Relaxed surfaces of TlCl (Pm-3m)

Miller indices refer to the conventional cell with roughly a = 3.8 Å. A slab's termination, or an adsorbate's site, needn't be the most stable one. Unless it was free, the lattice is the bulk crystal's, which may come from another functional.

A (100) slab (8 Cl and 8 Tl atoms), relaxed in r2SCAN+rVV10 with the first 6 atoms held:
16
Lattice="5.365 0 0 0 5.365 0 0 0 29.5746" pbc="T T F"
Cl 2.683 0 12.89
Cl 0 2.683 12.89
Tl 0 0 14.787
Tl 2.683 2.683 14.787
Cl 2.683 0 16.684
Cl 0 2.683 16.684
Tl 0 0 7.588
Cl 2.683 0 9.02
Cl 0 2.683 9.02
Tl 2.683 2.683 10.684
Tl 0 0 11.22
Tl 2.683 2.683 18.355
Tl 0 0 18.891
Cl 2.683 0 20.555
Cl 0 2.683 20.555
Tl 2.683 2.683 21.986

A (211) slab (10 Cl and 10 Tl atoms), relaxed in r2SCAN+rVV10 with the first 8 atoms held:
20
Lattice="5.365 0 0 0 6.5708 0 0 0 28.3388" pbc="T T F"
Tl 2.683 0 11.846
Cl 2.683 3.285 11.846
Cl 0 1.095 13.395
Tl 0 4.381 13.395
Tl 2.683 2.19 14.944
Cl 2.683 5.476 14.944
Tl 0 0 16.493
Cl 0 3.285 16.493
Cl 0 3.246 7.321
Tl 0 0.201 7.416
Tl 2.683 4.126 8.624
Cl 2.683 0.996 8.753
Cl 0 5.518 10.312
Tl 0 2.27 10.401
Tl 2.683 4.3 17.938
Cl 2.683 1.053 18.027
Cl 0 5.575 19.586
Tl 0 2.445 19.715
Tl 2.683 6.37 20.922
Cl 2.683 3.325 21.018

A (210) slab (18 Cl and 18 Tl atoms), relaxed in r2SCAN+rVV10 with the first 18 atoms held:
36
Lattice="7.5873 0 0 0 8.4829 0 0 0 29.6692" pbc="T T F"
Cl 1.897 4.241 11.441
Cl 5.69 4.241 11.441
Tl 0 6.786 12.29
Tl 3.794 6.786 12.29
Cl 1.897 0.848 13.138
Cl 5.69 0.848 13.138
Tl 0 3.393 13.986
Tl 3.794 3.393 13.986
Cl 1.897 5.938 14.835
Cl 5.69 5.938 14.835
Tl 0 0 15.683
Tl 3.794 0 15.683
Cl 1.897 2.545 16.531
Cl 5.69 2.545 16.531
Tl 0 5.09 17.379
Tl 3.794 5.09 17.379
Cl 1.897 7.635 18.228
Cl 5.69 7.635 18.228
Tl 0 0.366 7.45
Cl 1.847 2.573 8.14
Cl 5.741 2.573 8.14
Tl 0 4.919 8.982
Tl 3.794 4.929 9.026
Cl 1.846 7.552 9.671
Cl 5.742 7.552 9.671
Tl 3.794 1.429 10.284
Tl 0 1.655 10.765
Tl 3.794 1.738 18.904
Tl 0 1.964 19.385
Cl 1.948 4.324 19.998
Cl 5.639 4.324 19.998
Tl 0 6.947 20.643
Tl 3.794 6.957 20.687
Cl 1.947 0.821 21.529
Cl 5.64 0.821 21.529
Tl 3.794 3.028 22.22

A (111) slab (14 Cl and 14 Tl atoms), relaxed in r2SCAN+rVV10 with the first 14 atoms held:
28
Lattice="5.365 0 0 0 9.2925 0 0 0 29.7319" pbc="T T F"
Tl 0 3.098 11.581
Tl 2.683 7.744 11.581
Cl 2.683 1.549 12.676
Cl 0 6.195 12.676
Tl 0 0 13.771
Tl 2.683 4.646 13.771
Cl 0 3.098 14.866
Cl 2.683 7.744 14.866
Tl 2.683 1.549 15.961
Tl 0 6.195 15.961
Cl 0 0 17.056
Cl 2.683 4.646 17.056
Tl 0 3.098 18.151
Tl 2.683 7.744 18.151
Tl 0 9.258 7.573
Cl 0 2.967 8.325
Cl 2.683 7.895 8.301
Tl 0 5.929 9.299
Tl 2.683 1.769 9.466
Cl 2.683 4.687 10.524
Cl 0 9.266 10.513
Cl 2.683 1.508 19.208
Cl 0 6.222 19.219
Tl 2.683 4.426 20.266
Tl 0 0.266 20.432
Cl 0 3.228 21.407
Cl 2.683 7.593 21.431
Tl 0 6.229 22.159

A (100) slab (12 Cl and 12 Tl atoms), relaxed in r2SCAN+rVV10 with the first 6 atoms held:
24
Lattice="5.365 0 0 0 5.365 0 0 0 37.1619" pbc="T T F"
Cl 2.683 0 16.684
Cl 0 2.683 16.684
Tl 0 0 18.581
Tl 2.683 2.683 18.581
Cl 2.683 0 20.478
Cl 0 2.683 20.478
Tl 0 0 7.577
Cl 2.683 0 9
Cl 0 2.683 9
Tl 2.683 2.683 10.629
Tl 0 0 11.243
Cl 2.683 0 12.877
Cl 0 2.683 12.877
Tl 2.683 2.683 14.638
Tl 0 0 14.918
Tl 2.683 2.683 22.244
Tl 0 0 22.524
Cl 2.683 0 24.285
Cl 0 2.683 24.285
Tl 2.683 2.683 25.919
Tl 0 0 26.533
Cl 2.683 0 28.161
Cl 0 2.683 28.161
Tl 2.683 2.683 29.585
